Relaxed surfaces of AlN (F-43m)

Miller indices refer to the conventional cell with roughly a = 4.4 Å. A slab's termination, or an adsorbate's site, needn't be the most stable one. Unless it was free, the lattice is the bulk crystal's, which may come from another functional.

A (110) slab (14 Al and 14 N atoms), relaxed in r2SCAN+rVV10 with the first 8 atoms held:
28
Lattice="3.0865 0 0 0 4.365 0 0 0 33.9824" pbc="T T F"
Al 1.543 2.182 14.676
N 0 3.274 14.676
Al 0 0 16.22
N 1.543 1.091 16.22
Al 1.543 2.182 17.763
N 0 3.274 17.763
Al 0 0 19.306
N 1.543 1.091 19.306
N 1.543 1.049 6.977
Al 0 0.181 7.15
Al 1.543 2.184 8.455
N 0 3.26 8.495
N 1.543 1.096 10.043
Al 0 0.002 10.058
Al 1.543 2.181 11.585
N 0 3.272 11.591
Al 0 0.001 13.134
N 1.543 1.091 13.133
Al 1.543 2.183 20.848
N 0 3.274 20.85
N 1.543 1.09 22.391
Al 0 4.363 22.397
Al 1.543 2.185 23.924
N 0 3.278 23.94
Al 0 0.002 25.528
N 1.543 1.078 25.488
Al 1.543 2.363 26.833
N 0 3.231 27.005

A (100) slab with Al2 beyond the crystal's formula (14 Al and 12 N atoms, net moment 2 μB), relaxed in r2SCAN+rVV10:
26
Lattice="4.365 0 0 0 4.365 0 0 0 27.015" pbc="T T F"
Al 2.031 2.334 6.958
Al 0.151 4.213 6.958
N 1.091 1.091 8.053
N 3.274 3.274 8.053
Al 2.191 0.008 9.14
Al 4.357 2.174 9.14
N 3.274 1.091 10.237
N 1.091 3.274 10.228
Al 2.181 2.184 11.325
Al 0.002 4.363 11.325
N 1.091 1.091 12.416
N 3.274 3.274 12.416
Al 2.182 0.001 13.507
Al 0 2.182 13.507
N 3.274 1.091 14.599
N 1.091 3.274 14.599
Al 2.184 2.184 15.69
Al 4.363 4.363 15.69
N 1.091 1.091 16.778
N 3.274 3.274 16.787
Al 2.174 0.008 17.875
Al 0.008 2.174 17.875
N 3.274 1.091 18.962
N 1.091 3.274 18.962
Al 2.334 2.334 20.057
Al 4.214 4.213 20.057

A (100) slab (14 Al and 14 N atoms), relaxed in r2SCAN+rVV10:
28
Lattice="4.365 0 0 0 4.365 0 0 0 29.1975" pbc="T T F"
Al 0 0 7.379
N 1.119 1.119 8.055
N 3.246 3.246 8.055
Al 2.182 0 9.129
Al 0 2.182 9.129
N 3.271 1.094 10.234
N 1.094 3.271 10.234
Al 0 0 11.325
Al 2.182 2.182 11.325
N 1.091 1.091 12.416
N 3.274 3.274 12.416
Al 2.182 0 13.508
Al 0 2.182 13.507
N 3.274 1.091 14.599
N 1.091 3.274 14.599
Al 0 0 15.69
Al 2.182 2.182 15.69
N 1.092 1.091 16.781
N 3.273 3.274 16.781
Al 2.182 0 17.873
Al 0 2.182 17.873
N 3.276 1.094 18.963
N 1.089 3.271 18.963
Al 0 0 20.068
Al 2.182 2.182 20.068
N 1.063 1.119 21.143
N 3.302 3.246 21.143
Al 2.182 0 21.818

A (100) slab with Al3 beyond the crystal's formula (8 Al and 5 N atoms), relaxed in r2SCAN+rVV10:
13
Lattice="3.0865 0 0 0 3.0865 0 0 0 29.1975" pbc="T T F"
Al 0.118 1.419 6.87
Al 1.662 1.425 9.117
N 1.662 2.968 10.236
Al 0.118 2.968 11.325
N 0.118 1.425 12.416
Al 1.662 1.425 13.507
N 1.662 2.968 14.599
Al 0.118 2.968 15.69
N 0.118 1.425 16.781
Al 1.662 1.425 17.873
N 1.661 2.968 18.961
Al 0.118 2.968 20.08
Al 0.124 1.425 22.328

A (100) slab with N2 beyond the crystal's formula (12 Al and 14 N atoms, net moment 2 μB), relaxed in r2SCAN+rVV10:
26
Lattice="4.365 0 0 0 4.365 0 0 0 27.015" pbc="T T F"
N 2.678 0.495 7.175
N 1.687 3.87 7.175
Al 0 0 8.012
Al 2.182 2.182 8.011
N 1.021 1.162 9.137
N 3.344 3.203 9.137
Al 2.182 0 10.183
Al 0 2.182 10.28
N 3.259 1.075 11.325
N 1.106 3.29 11.325
Al 0 0 12.419
Al 2.182 2.182 12.414
N 1.091 1.098 13.507
N 3.274 3.267 13.507
Al 2.182 0 14.596
Al 0 2.182 14.601
N 3.289 1.075 15.69
N 1.076 3.29 15.69
Al 2.182 2.182 16.735
Al 0 0 16.832
N 1.162 1.162 17.878
N 3.203 3.203 17.878
Al 2.182 0 19.003
Al 0 2.182 19.004
N 3.87 0.495 19.84
N 0.495 3.87 19.84
